Relaxed surfaces of La2Na2Mn2AlO10 (I4mm)

Miller indices refer to the conventional cell with roughly a = 3.7 Å, c = 27.2 Å. A slab's termination, or an adsorbate's site, needn't be the most stable one. Unless it was free, the lattice is the bulk crystal's, which may come from another functional.

A (001) slab (2 Al, 4 La, 4 Mn, 4 Na and 20 O atoms, net moment 1.2 μB), relaxed in r2SCAN with the first 14 atoms held:
34
Lattice="5.2769 0 0 0 5.2769 0 0 0 27.5251" pbc="T T F"
La 0 0 11.705
La 2.638 2.638 11.705
O 2.638 0 11.751
O 0 2.638 11.751
Al 2.638 0 13.694
O 1.319 1.319 13.683
O 3.958 1.319 13.683
Al 0 2.638 13.694
O 1.319 3.958 13.683
O 3.958 3.958 13.683
La 0 0 15.508
La 2.638 2.638 15.508
O 2.638 0 15.651
O 0 2.638 15.651
O 2.638 0 7.943
O 0 2.638 7.943
Na 0 0 8.051
Na 2.638 2.638 8.051
Mn 2.638 0 9.643
Mn 0 2.638 9.643
O 1.319 1.319 9.9
O 3.958 1.319 9.9
O 1.319 3.958 9.9
O 3.958 3.958 9.9
O 0 0 17.812
O 2.638 2.638 17.824
Na 2.638 0 18.131
Na 0 2.638 18.131
Mn 0 0 19.572
Mn 2.638 2.638 19.58
O 1.322 1.322 19.799
O 3.955 1.322 19.799
O 1.322 3.955 19.799
O 3.955 3.955 19.799

A (318) slab (10 Al, 20 La, 20 Mn, 20 Na and 100 O atoms, net moment 2.1 μB), relaxed in r2SCAN with the first 63 atoms held:
170
Lattice="11.7994 0 0 3.5398 14.3826 0 0 0 27.1915" pbc="T T F"
O 0.59 0.321 11.481
O 6.49 0.321 11.481
La 10.62 2.238 11.522
O 4.72 2.374 11.569
Mn 7.08 6.504 11.755
Mn 3.54 10.376 11.851
Al 8.26 0.138 12.042
O 10.62 4.415 12.278
O 2.95 6.397 12.342
O 8.85 6.397 12.342
Na 12.979 8.197 12.343
Na 4.72 4.664 12.365
O 7.08 8.357 12.399
O 5.31 10.4 12.484
O 11.209 10.4 12.484
O 3.54 12.298 12.519
La 9.44 12.254 12.503
La 2.36 1.851 12.637
O 7.67 14.317 12.595
O 13.569 14.317 12.595
O 8.26 1.987 12.684
Mn 10.62 6.117 12.87
Mn 7.08 9.989 12.966
Al 3.54 14.133 13.156
O 2.36 4.028 13.393
Na 8.26 4.277 13.48
O 6.49 6.01 13.457
O 12.389 6.01 13.457
Na 4.72 7.81 13.458
O 10.62 7.97 13.513
O 2.95 10.013 13.598
O 8.85 10.013 13.598
O 7.08 11.91 13.633
La 12.979 11.867 13.618
O 5.31 13.929 13.71
O 11.209 13.929 13.71
La 5.9 1.464 13.751
O 11.799 1.599 13.798
Mn 2.36 5.73 13.984
Mn 10.62 9.601 14.08
Al 7.08 13.746 14.271
O 5.9 3.641 14.508
Na 11.799 3.89 14.594
O 4.13 5.622 14.572
O 10.03 5.622 14.572
Na 8.26 7.423 14.572
O 2.36 7.582 14.628
O 6.49 9.625 14.713
O 12.389 9.625 14.713
La 4.72 11.479 14.733
O 10.62 11.523 14.748
O 8.85 13.542 14.825
O 14.749 13.542 14.825
La 9.44 1.077 14.866
O 3.54 1.212 14.913
Mn 5.9 5.342 15.099
Mn 2.36 9.214 15.195
Al 10.62 13.359 15.386
O 9.44 3.253 15.622
Na 3.54 3.503 15.709
O 1.77 5.235 15.686
O 7.67 5.235 15.686
Na 11.799 7.036 15.687
O 4.134 11.268 7.293
O 7.751 7.301 7.446
O 12.807 14.205 7.892
O 8.886 12.393 8.022
O 2.002 1.759 8.184
La 7.17 14.023 8.197
O 7.752 1.466 8.25
La 11.831 3.488 8.375
Mn 4.834 11.755 8.616
O 10.142 7.482 8.731
Mn 8.55 7.98 8.655
O 8.422 9.661 8.723
O 6.528 11.595 8.743
Al 9.473 1.351 8.791
Na 6.066 6.166 8.969
La 10.81 13.428 8.955
O 4.773 13.476 9.006
O 11.841 5.519 9.053
O 4.34 7.575 9.112
O 5.146 1.165 9.181
O 11.26 1.151 9.168
Na 2.392 9.378 9.224
O 12.505 11.668 9.151
O 9.684 3.135 9.263
La 3.52 3.035 9.478
Mn 8.373 11.362 9.504
Al 1.178 0.969 9.74
Mn 11.875 7.269 9.687
O 1.826 7.198 9.927
O 3.632 5.132 10.039
O 11.889 9.151 9.957
O 7.799 7.388 10.063
O 4.138 11.157 10.08
Na 9.504 5.41 10.23
O 10.031 11.31 10.195
La 7.136 2.568 10.348
O 8.111 13.11 10.294
La 14.087 13.068 10.295
O 2.9 0.678 10.394
O 8.929 0.749 10.425
Na 5.899 9.041 10.409
O 1.173 2.811 10.463
Mn 11.849 10.814 10.61
Mn 3.554 6.875 10.651
Al 4.734 0.54 10.936
O 7.11 4.819 10.914
O 5.351 6.829 11.133
O 11.18 6.89 11.215
O 7.619 10.783 11.221
Na 13.004 5.078 11.348
O 3.524 8.765 11.254
O 13.595 10.828 11.317
O 11.823 12.726 11.382
Na 9.467 8.653 11.518
La 5.931 12.656 11.533
O 5.922 7.2 15.781
O 4.122 9.256 15.831
O 10.037 9.164 15.878
La 8.154 11.013 15.878
O 14.201 11.127 15.895
O 6.496 13.075 15.861
O 12.374 13.09 15.918
La 1.076 0.663 16.038
O 7.104 0.809 16.027
Mn 9.339 4.948 16.25
Mn 5.852 8.806 16.473
O 0.997 2.872 16.604
Na 3.597 6.756 16.648
Al 14.154 12.963 16.614
Na 7.204 3.102 16.66
O 11.235 5.039 16.741
O 5.363 4.92 16.945
La 11.785 10.731 16.9
O 13.556 8.885 17.003
O 5.809 10.826 17.049
La 4.679 0.299 17.066
O 10.485 0.45 17.067
O 7.677 8.859 17.107
O 10.03 12.77 17.062
Mn 12.794 4.539 17.24
O 4.123 12.715 17.239
O 9.332 6.844 17.263
Mn 9.411 8.561 17.427
Al 5.948 12.702 17.53
Na 10.609 2.742 17.664
Na 7.042 6.434 17.779
O 2.477 0.194 17.918
O 8.938 4.369 17.853
O 5.296 2.442 17.968
O 3.118 4.016 18.028
O 5.083 8.405 17.998
La 3.602 10.282 18.013
O 9.596 10.403 18.133
Mn 4.753 4.023 18.247
O 13.258 6.402 18.185
O 13.301 12.22 18.153
O 7.628 12.491 18.232
O 11.288 8.379 18.277
La 11.867 13.987 18.308
Mn 12.947 8.008 18.412
Al 9.293 12.071 18.603
O 12.359 4.019 18.811
Na 10.656 5.761 18.849
Na 1.983 2.21 18.935
O 13.838 8.82 19.527
O 5.305 4.597 19.615
O 10.305 13.059 19.594

A (110) slab (4 Al, 8 La, 8 Mn, 8 Na and 40 O atoms), relaxed in r2SCAN with the first 28 atoms held:
68
Lattice="5.2769 0 0 -2.6384 13.5861 0 0 0 26.1937" pbc="T T F"
La 0 1.846 11.778
O 2.638 1.892 11.778
Al 2.638 3.835 11.778
La 0 5.649 11.778
O 2.638 5.792 11.778
O 0 7.953 11.778
Na 2.638 8.217 11.778
Mn 0 9.755 11.778
Na 2.638 11.547 11.778
O 0 11.716 11.778
Mn 0 13.444 11.778
O 1.319 0.088 13.097
O 3.958 0.088 13.097
O 1.319 3.824 13.097
O 3.958 3.824 13.097
O -1.319 9.846 13.097
O 1.319 9.846 13.097
La 2.638 1.846 14.416
O 0 1.892 14.416
Al 0 3.835 14.416
La 2.638 5.649 14.416
O 0 5.792 14.416
O 2.638 7.953 14.416
Na 0 8.217 14.416
Mn 2.638 9.755 14.416
Na 0 11.547 14.416
O 2.638 11.716 14.416
Mn 2.638 13.444 14.416
O 1.452 0.126 7.829
O 2.729 10.614 8.038
O 1.468 13.399 8.014
O 3.672 3.834 8.073
Mn 0.173 0.198 8.863
O 0.11 1.996 9.041
O 2.766 7.939 8.98
La 2.762 1.778 9.068
La 2.641 5.587 9.078
Al -0.159 3.876 9.185
O 0.123 5.707 9.155
Na 0.072 11.832 9.219
Na -0.008 8.055 9.268
Mn 2.673 9.635 9.29
O 1.258 9.858 10.241
O 1.427 3.79 10.253
O -1.291 9.921 10.344
O -1.415 13.58 10.387
O 3.934 0.135 10.451
O 4.05 3.827 10.603
O 1.412 3.826 15.591
O 1.296 0.135 15.743
O 1.224 13.58 15.807
O 4.066 3.79 15.941
O 1.348 9.918 15.851
O -1.379 9.861 15.951
Na 2.632 8.055 16.926
Mn 0.034 9.636 16.903
Al 2.479 3.876 17.008
O 2.761 5.707 17.039
Na 2.711 11.832 16.975
La 0.124 1.779 17.125
La 0.002 5.588 17.116
O 2.749 1.997 17.152
O 0.122 7.94 17.214
Mn 2.811 0.199 17.331
O 1.034 3.835 18.121
O 0.092 10.615 18.155
O -1.171 13.4 18.18
O 4.09 0.128 18.365

A (312) slab (10 Al, 20 La, 20 Mn, 20 Na and 100 O atoms, net moment 2.9 μB), relaxed in r2SCAN with the first 62 atoms held:
170
Lattice="11.7994 0 0 -2.3599 13.6372 0 0 0 27.3206" pbc="T T F"
Mn 1.18 0.857 11.591
O -1.18 12.467 11.767
La 4.72 12.513 11.763
O 2.95 4.492 11.868
O 8.85 4.492 11.868
Al -1.18 10.531 11.935
O -1.18 8.581 12.105
La 4.72 8.724 12.092
O 2.95 0.678 12.199
O 8.85 0.678 12.199
Na 10.62 6.166 12.314
O 4.72 6.429 12.292
Mn 4.72 4.634 12.447
O 0.59 10.593 12.522
O 6.49 10.593 12.522
O 4.72 2.68 12.617
Na 10.62 2.848 12.603
Mn 4.72 0.959 12.767
O 2.36 12.569 12.943
La 8.26 12.615 12.939
O 0.59 4.594 13.043
O 6.49 4.594 13.043
Al 2.36 10.633 13.111
O 2.36 8.684 13.28
La 8.26 8.826 13.268
O 0.59 0.78 13.374
O 6.49 0.78 13.374
Na 2.36 6.268 13.49
O 8.26 6.531 13.467
Mn 8.26 4.736 13.623
O -1.77 10.695 13.698
O 4.13 10.695 13.698
O 8.26 2.782 13.793
Na 2.36 2.95 13.778
Mn 8.26 1.061 13.942
La 0 12.717 14.114
O 5.9 12.671 14.118
O 4.13 4.696 14.219
O 10.03 4.696 14.219
Al 5.9 10.735 14.286
La 0 8.928 14.443
O 4.13 0.883 14.55
O 10.03 0.883 14.55
O 5.9 8.786 14.456
O 0 6.633 14.643
Na 5.9 6.37 14.665
Mn 0 4.838 14.798
O 1.77 10.797 14.873
O 7.67 10.797 14.873
O 0 2.884 14.968
Na 5.9 3.052 14.954
Mn 0 1.163 15.118
La 3.54 12.82 15.29
O 9.44 12.773 15.294
O 1.77 4.798 15.394
O 7.67 4.798 15.394
Al 9.44 10.837 15.462
O 9.44 8.888 15.631
La 3.54 9.031 15.619
O 1.77 0.985 15.725
O 7.67 0.985 15.725
O 3.54 6.735 15.818
O 1.941 0.968 6.868
O 6.781 0.324 7.561
O -1.381 9.638 7.666
O 4.542 10.139 7.849
Mn 2.515 0.139 8.076
Na 8.207 2.29 8.106
O -0.22 12.068 8.096
La 5.794 12.136 8.251
O 5.767 2.932 8.426
O 5.483 5.813 8.44
O 4.143 0.366 8.532
Al 0.093 10.174 8.515
O 9.988 0.252 8.632
O 9.836 3.98 8.562
La 5.728 8.461 8.638
Na 0 5.951 8.922
O -0.048 8.296 8.877
O 7.599 10.286 8.892
O 1.778 10.342 8.981
Mn 5.959 0.443 9.08
Mn 5.955 4.384 9.154
Na 0.038 2.536 9.264
Al 3.521 10.271 9.435
O 3.653 12.304 9.45
La 9.368 12.245 9.456
O 1.7 0.493 9.61
O 1.648 4.381 9.584
O 7.517 4.483 9.615
La 9.489 8.543 9.666
O 3.704 8.372 9.833
O 7.601 0.657 9.921
O 9.544 6.23 9.947
Na 3.404 5.996 9.985
Mn 9.608 4.459 10.233
O 5.278 10.436 10.228
O -0.64 10.496 10.16
Mn 9.455 0.69 10.314
O 9.492 2.462 10.263
Na 3.468 2.51 10.434
O 5.069 4.295 10.582
La 1.267 12.358 10.642
O 7.021 12.363 10.573
Al 7.049 10.409 10.719
O -0.597 4.443 10.759
O 11.225 0.51 10.946
O 7.009 8.457 10.853
La 1.245 8.593 10.89
O 5.224 0.632 10.958
O 1.268 6.373 11.157
Mn 1.299 4.549 11.283
Na 7.194 6.132 11.347
O 2.925 10.524 11.308
O 8.83 10.492 11.299
O 1.181 2.563 11.372
Na 7.143 2.602 11.63
Na 9.402 6.478 15.723
Mn 3.56 4.88 15.858
Na 9.33 3.174 15.959
O 5.324 10.892 16.044
O 3.465 2.993 16.232
O -0.592 10.834 16.151
Mn 3.477 1.24 16.332
La 7.02 12.94 16.401
O 1.19 12.838 16.507
O 5.255 4.818 16.591
O -0.438 4.874 16.653
Na 1.161 6.653 16.687
Al 1.173 10.992 16.708
La 7.061 9.059 16.758
O 5.324 1.121 16.875
O 1.352 8.998 16.887
O 11.195 1.056 16.99
O 6.89 6.842 17.025
Na 1.264 3.162 17.095
Mn 7.025 5.001 17.149
O 8.748 11.095 17.167
O 7.206 3.075 17.406
O 2.982 11.126 17.414
Mn 7.049 1.352 17.643
Al 4.843 11.1 17.748
O 4.634 12.953 17.652
O 8.89 5.263 17.809
La -1.27 12.995 17.919
Na 4.717 6.614 18.033
O 2.891 4.905 18.06
Mn 10.594 5.246 18.142
O 4.516 9.244 18.058
La -1.243 9.313 18.057
O 8.89 1.014 18.243
O 2.937 1.079 18.154
O -1 7.018 18.173
Na 4.852 3.274 18.303
Mn 10.45 1.665 18.495
O 6.476 11.173 18.511
O 10.47 3.305 18.568
O 0.669 11.006 18.565
La 2.371 13.335 18.685
O 6.437 5.107 18.852
O 8.348 9.072 18.851
Al 8.16 10.847 18.882
La 2.385 9.367 18.975
O 6.249 1.336 19.202
Na 8.01 6.834 19.208
Mn 1.93 5.561 19.27
O 0.352 5.036 19.359
O 11.45 0.855 19.504
O 9.625 11.532 19.492
O 2.365 7.159 19.653

A (316) slab (10 Al, 20 La, 20 Mn, 20 Na and 100 O atoms, net moment 1.6 μB), relaxed in r2SCAN with the first 65 atoms held:
170
Lattice="11.7994 0 0 4.7198 14.0397 0 0 0 27.7058" pbc="T T F"
O 3.54 5.082 11.633
O 5.31 7.04 11.733
O 11.209 7.04 11.733
O 7.08 9.021 11.826
Na 12.979 8.766 11.893
Al 4.72 13.303 11.93
Mn 3.54 3.41 12.069
Mn 7.08 7.278 12.281
O 4.72 11.41 12.423
La 10.62 11.548 12.387
O 6.49 13.463 12.498
O 12.389 13.463 12.498
O 3.54 1.442 12.582
La 9.44 1.487 12.57
O 5.31 3.336 12.698
O 11.209 3.336 12.698
Na 12.979 5.543 12.733
O 7.08 5.38 12.775
O 2.95 7.338 12.875
O 8.85 7.338 12.875
Na 4.72 9.063 13.035
O 10.62 9.318 12.968
Al 8.26 13.601 13.072
Mn 7.08 3.708 13.211
Mn 10.62 7.575 13.423
La 14.159 11.846 13.529
O 8.26 11.707 13.565
O 10.03 13.76 13.64
O 15.929 13.76 13.64
O 7.08 1.739 13.724
La 1.18 1.784 13.712
O 2.95 3.634 13.84
O 8.85 3.634 13.84
O 10.62 5.677 13.917
Na 4.72 5.841 13.874
O 6.49 7.635 14.016
O 12.389 7.635 14.016
O 14.159 9.616 14.11
Na 8.26 9.361 14.177
Al 11.799 13.898 14.214
Mn 10.62 4.005 14.353
Mn 14.159 7.873 14.564
O 11.799 12.005 14.707
La 5.9 12.143 14.671
O 2.95 0.018 14.782
O 8.85 0.018 14.782
O 10.62 2.037 14.866
La 4.72 2.082 14.854
O 6.49 3.931 14.982
O 12.389 3.931 14.982
Na 8.26 6.138 15.016
O 2.36 5.975 15.059
O 4.13 7.933 15.158
O 10.03 7.933 15.158
Na 11.799 9.658 15.318
O 5.9 9.913 15.252
Al 10.62 0.156 15.356
Mn 2.36 4.303 15.494
Mn 5.9 8.17 15.706
O 15.339 12.302 15.849
La 9.44 12.441 15.813
O 0.59 0.315 15.924
O 6.49 0.315 15.924
O 2.36 2.334 16.007
La 8.26 2.379 15.996
O 4.047 2.52 7.538
O 4.901 13.213 7.693
O 10.157 11.645 7.954
O 8.809 1.818 8.086
La 8.291 10.13 8.146
La 6.994 0.205 8.16
O 8.003 7.628 8.186
Al 5.979 12.285 8.628
Mn 4.906 3.103 8.74
O 5.055 4.701 8.685
O 6.023 10.496 8.833
O 8.173 4.56 8.925
O 7.707 12.504 8.855
La 10.715 0.582 8.976
O 6.5 2.441 9.034
La 11.906 10.588 9.039
O 13.518 12.479 8.952
O 4.974 0.311 9.141
Mn 8.497 6.243 9.104
O 12.51 2.247 9.25
O 10.107 6.388 9.364
Na 2.413 4.787 9.516
O 4.012 6.68 9.495
Al 9.434 12.606 9.539
Mn 8.327 2.727 9.61
Na 5.836 8.102 9.616
O 11.673 8.44 9.559
La 2.441 0.907 10.248
Mn 11.856 6.706 10.179
O 9.242 10.645 10.175
La 15.387 10.928 10.194
O 11.221 12.612 10.226
O 5.385 12.788 10.241
O 8.106 0.794 10.272
O 4.136 2.738 10.31
O 10.02 2.726 10.302
O 11.972 4.784 10.309
O 7.673 6.637 10.547
O 13.564 6.846 10.452
Mn 11.86 3.046 10.759
Na 5.968 4.969 10.802
O 3.625 8.851 10.756
Al 13.009 12.951 10.754
Na 9.517 8.467 10.965
Mn 3.588 7.015 11.15
O 13.079 11.069 11.266
O 8.823 13.098 11.305
O 14.765 13.158 11.281
O 11.786 1.112 11.417
La 5.916 1.202 11.448
O 7.648 3.077 11.446
La 7.102 11.223 11.404
O 1.799 2.97 11.5
Na 9.494 5.133 11.819
Na 11.798 6.349 15.857
O 4.133 4.184 16.117
O 5.913 6.279 16.309
Na 3.508 9.941 16.283
O 9.403 10.244 16.299
O 7.661 8.16 16.426
O 10.217 4.472 16.453
Al 2.386 0.406 16.592
Mn 5.851 4.572 16.771
O 13.848 8.12 16.817
Mn 9.341 8.575 16.781
O 7.009 12.591 16.866
La 12.95 12.662 16.958
O 10.064 0.729 17.055
Na 3.72 6.58 17.133
O 4.155 0.692 17.22
La 11.843 2.542 17.151
O 5.851 2.556 17.185
O 7.77 4.563 17.197
O 11.2 8.203 17.293
O 12.765 10.387 17.283
O 1.905 4.546 17.428
O 5.128 8.547 17.541
Na 7.217 10.371 17.474
Al 5.978 0.577 17.588
Mn 12.664 8.744 17.917
O 10.67 12.787 17.851
Mn 9.302 4.508 17.973
La 3.714 2.874 18.14
O 1.617 1.082 18.186
La 4.86 13.176 18.205
O 7.612 0.814 18.298
O 9.412 2.832 18.403
O 5.114 4.805 18.371
Na 7.08 6.818 18.418
O 9.086 8.841 18.459
Na 10.561 10.688 18.611
Al 9.311 0.863 18.71
Mn 12.826 5.256 18.745
O 5.342 10.858 18.859
O 14.312 12.989 18.939
O 11.528 4.282 19.045
O 9.274 5.802 18.955
O 12.792 6.871 19.039
Mn 5.035 9.224 19.085
O 12.416 9.288 19.503
Na 10.603 7.544 19.615
O 3.538 9.072 19.633
O 10.749 0.731 19.738
Na 13.97 10.911 19.878
O 6.187 8.545 19.951

A (105) slab (8 Al, 16 La, 16 Mn, 16 Na and 80 O atoms, net moment 3.4 μB), relaxed in r2SCAN with the first 50 atoms held:
136
Lattice="7.4626 0 0 -1.8657 16.4803 0 0 0 27.9442" pbc="T T F"
Na 0 2.55 12.087
Na 3.731 2.55 12.087
O 1.866 9.16 12.1
O 5.597 9.16 12.1
La 0 15.857 12.172
La 3.731 15.857 12.172
O 1.866 6.491 12.53
O 5.597 6.491 12.53
O 0 13.297 12.677
Al 1.866 13.306 12.683
O 3.731 13.297 12.677
Al 5.597 13.306 12.683
O 1.866 3.893 13.009
O 5.597 3.893 13.009
La 0 10.61 13.095
La 3.731 10.61 13.095
O 1.866 1.276 13.476
O 5.597 1.276 13.476
Mn 1.866 7.915 13.508
Mn 5.597 7.915 13.508
O 0 8.104 13.638
O 3.731 8.104 13.638
O 1.866 14.919 13.791
O 5.597 14.919 13.791
Na 0 5.295 13.972
Na 3.731 5.295 13.972
O 1.866 12.241 14.215
O 5.597 12.241 14.215
O 0 2.837 14.547
Mn 1.866 2.762 14.496
O 3.731 2.837 14.547
Mn 5.597 2.762 14.496
O 1.866 9.592 14.659
O 5.597 9.592 14.659
Na 0 0.438 15.163
Na 3.731 0.438 15.163
O 1.866 7.048 15.176
O 5.597 7.048 15.176
La 0 13.745 15.248
La 3.731 13.745 15.248
O 1.866 4.378 15.606
O 5.597 4.378 15.606
O 0 11.185 15.753
Al 1.866 11.194 15.759
O 3.731 11.185 15.753
Al 5.597 11.194 15.759
O 1.866 1.781 16.085
O 5.597 1.781 16.085
La 0 8.498 16.171
La 3.731 8.498 16.171
O -0.777 8.115 7.133
O 3.902 7.912 7.395
Na 0.055 10.036 8.046
Mn 5.508 7.588 8.099
O -0.001 0.471 8.25
Mn 2.409 7.559 8.192
O 3.731 0.523 8.299
O 2.007 5.977 8.413
O 5.589 5.976 8.436
O 5.589 13.884 8.669
O 1.869 13.988 8.695
O 5.685 11.184 8.977
O 1.766 11.34 9.04
Na 3.783 4.697 9.133
Na 0.05 4.876 9.076
La 1.833 1.412 9.162
La 5.631 1.416 9.155
O 1.718 8.623 9.296
Al 5.589 15.494 9.501
O 5.549 8.387 9.6
Al 1.87 15.603 9.572
La 3.812 12.799 9.671
O -0.008 15.576 9.702
O 3.737 15.588 9.708
La -0.077 12.913 9.845
O 1.873 3.589 10.256
O 5.611 3.581 10.264
Mn 5.587 10.179 10.414
Mn 1.856 10.253 10.424
O 3.716 10.251 10.528
O -0.008 10.14 10.572
O 0.005 0.643 10.877
O 3.724 0.578 10.914
Na -0.011 7.675 11.126
O 1.86 14.322 11.061
Na 3.783 7.632 11.218
O 5.605 14.396 11.171
O 3.738 5.142 11.336
O 0.007 5.152 11.321
Mn 1.873 4.841 11.553
Mn 5.609 4.84 11.553
O 1.84 11.668 11.636
O 5.607 11.702 11.553
Mn 1.842 5.779 16.52
Mn 5.587 5.832 16.504
O 3.802 15.611 16.465
O -0.019 15.656 16.583
Na -0.099 3.153 16.746
O 0.004 5.985 16.834
O 3.679 5.986 16.779
Na 3.784 3.125 16.866
O 1.837 12.808 16.911
O 5.618 12.807 16.911
O 1.814 9.958 17.21
O 5.647 9.967 17.238
Mn 5.644 0.568 17.434
Mn 1.872 0.718 17.508
O 3.807 0.755 17.699
O 0.003 0.853 17.755
Na 1.875 14.961 17.826
O 5.546 7.239 17.866
Na 5.665 15.011 18.056
O 1.813 7.638 18.365
La 0.034 11.77 18.381
O 5.459 4.47 18.488
O 1.855 4.947 18.518
La 3.733 12.237 18.59
Al 2.097 9.387 18.864
Al 5.521 9.569 18.972
O 2.068 1.934 19.059
La 3.741 6.448 19.142
O 3.69 14.475 19.054
O 3.748 15.92 19.113
La -0.102 6.614 19.233
O 3.854 8.943 19.182
O -0.329 8.92 19.336
O 0.095 14.394 19.301
Mn 1.346 3.445 19.398
O 0.214 15.71 19.373
O 1.918 10.989 19.576
O 5.546 11.243 19.57
Na 3.878 0.794 20.038
Mn 5.703 4.101 20.15
O -0.021 4.225 20.365
O 4.894 2.828 20.682
O 5.271 5.639 20.784

A (3 1 10) slab (10 Al, 20 La, 20 Mn, 20 Na and 100 O atoms, net moment 0.1 μB), relaxed in r2SCAN with the first 71 atoms held:
170
Lattice="11.7994 0 0 0 14.8118 0 0 0 27.7669" pbc="T T F"
O 4.13 6.734 11.722
O 10.03 6.734 11.722
Mn 9.44 11.034 11.785
O 2.36 4.845 11.9
La 8.26 4.887 11.881
O 0.59 2.837 12.128
O 6.49 2.837 12.128
O 1.18 13.157 12.149
Mn 5.9 7.181 12.172
La 4.72 0.928 12.314
Na 7.08 12.915 12.254
O 10.62 0.797 12.371
O 5.31 11.185 12.362
O 11.209 11.185 12.362
Na 3.54 9.39 12.498
O 9.44 9.235 12.566
Al 2.36 3.062 12.674
O 1.77 7.204 12.804
O 7.67 7.204 12.804
Mn 1.18 11.504 12.867
O 5.9 5.315 12.982
La 0 5.357 12.963
O 4.13 3.307 13.21
O 10.03 3.307 13.21
O 4.72 13.627 13.232
Mn 9.44 7.651 13.254
Na 10.62 13.385 13.337
La 8.26 1.398 13.396
O 2.95 11.655 13.444
O 8.85 11.655 13.444
O 2.36 1.267 13.453
O 1.18 9.705 13.648
Na 7.08 9.86 13.581
Al 5.9 3.532 13.756
O 5.31 7.674 13.887
O 11.209 7.674 13.887
Mn 4.72 11.974 13.949
La 3.54 5.827 14.046
O 9.44 5.785 14.064
O 1.77 3.777 14.293
O 7.67 3.777 14.293
Mn 1.18 8.121 14.336
O 8.26 14.097 14.314
Na 2.36 13.855 14.419
O 5.9 1.737 14.535
La 0 1.868 14.478
O 0.59 12.125 14.527
O 6.49 12.125 14.527
O 4.72 10.175 14.73
Na 10.62 10.33 14.663
Al 9.44 4.002 14.838
O 2.95 8.144 14.969
O 8.85 8.144 14.969
Mn 8.26 12.444 15.031
O 1.18 6.255 15.146
La 7.08 6.297 15.128
O 5.31 4.247 15.375
O 11.209 4.247 15.375
Mn 4.72 8.591 15.418
O 0 14.567 15.396
Na 5.9 14.325 15.501
O 9.44 2.207 15.618
La 3.54 2.338 15.561
O 4.13 12.595 15.609
O 10.03 12.595 15.609
Na 2.36 10.8 15.745
O 8.26 10.645 15.813
Al 1.18 4.472 15.921
O 0.59 8.614 16.051
O 6.49 8.614 16.051
Mn 0 12.914 16.114
O 9.54 9.601 7.49
Na 7.354 9.667 7.498
O 6.703 5.38 7.652
O 2.659 10.342 8.338
O 2.571 2.413 8.408
O 11.141 4.962 8.497
O 0.16 10.085 8.489
O 7.244 7.805 8.603
Mn 10.555 9.352 8.717
La 9.271 3.438 8.788
O 7.83 1.057 8.92
Mn 7.259 6.195 8.902
O 10.767 7.72 9.098
O 6.036 10.192 9.15
La 5.898 14.335 9.217
O 8.88 5.778 9.44
Al 3.548 1.625 9.546
La 1.25 3.899 9.499
Na 4.9 8.123 9.469
O 3.073 5.588 9.61
O 5.28 1.896 9.831
O 7.247 3.762 9.782
Mn 2.528 9.898 9.846
O 11.21 1.751 9.909
Mn 10.703 6.054 9.925
O 2.377 8.236 10.119
O 9.951 10.067 10.13
Na 11.596 11.788 10.134
O 3.529 14.733 10.063
O 5.894 12.484 10.2
La 9.448 0.032 10.255
Al 7.069 2.083 10.444
O 6.419 6.201 10.513
O 3.981 10.314 10.511
O 0.609 6.139 10.577
Na 8.222 8.494 10.679
O 10.493 4.317 10.81
La 4.82 4.415 10.788
Mn 6.02 10.699 10.756
O 1.544 10.733 10.945
O 2.929 2.359 11.049
Mn 2.41 6.514 11.026
O 9.571 12.712 10.958
O 8.868 2.265 11.057
O 7.67 10.781 11.205
O 6.981 0.323 11.279
Na 3.613 12.54 11.298
La 1.187 0.455 11.374
O 5.965 8.752 11.406
Al 10.645 2.571 11.582
Na 11.714 8.821 11.706
La 10.506 6.824 16.19
O 4.761 6.761 16.256
O 3.627 0.232 16.375
O 8.859 4.827 16.352
Na 9.565 14.714 16.408
O 2.927 4.77 16.452
O 1.193 2.63 16.576
Mn 8.219 9.121 16.648
Na 5.985 11.132 16.636
O 1.812 13.051 16.627
La 7 2.858 16.762
O 7.829 13.003 16.881
Al 4.694 4.925 17.138
Mn 3.413 13.445 17.143
La 2.351 7.127 17.238
O 0.083 11.084 17.235
O 10.026 9.191 17.25
O 8.19 7.111 17.421
O 4.185 9.1 17.363
Mn 11.765 9.382 17.536
Na 1.146 0.45 17.581
O 6.898 0.614 17.569
O 0.597 5.126 17.58
O 4.598 3.117 17.709
La 10.584 3.259 17.737
O 6.498 5.248 17.69
Na 9.568 11.612 17.707
O 11.267 13.571 17.699
O 5.375 13.316 17.886
Al 8.35 5.277 18.003
Mn 6.949 13.81 18.074
La 6.057 7.6 18.243
O 7.427 9.59 18.154
O 0.062 7.609 18.332
O 3.417 11.702 18.354
Na 4.643 0.902 18.511
O 8.4 3.483 18.471
Mn 3.271 10.085 18.456
O 3.936 5.889 18.58
O 1.731 9.433 18.56
O 10.007 5.524 18.724
O 2.976 14.154 18.653
Na 1.16 12.517 18.826
O 0.661 2.306 18.86
La 2.351 4.041 19.017
Al 11.654 6.022 19.026
O 7.534 13.652 19.533
O 0.993 5.376 20.137
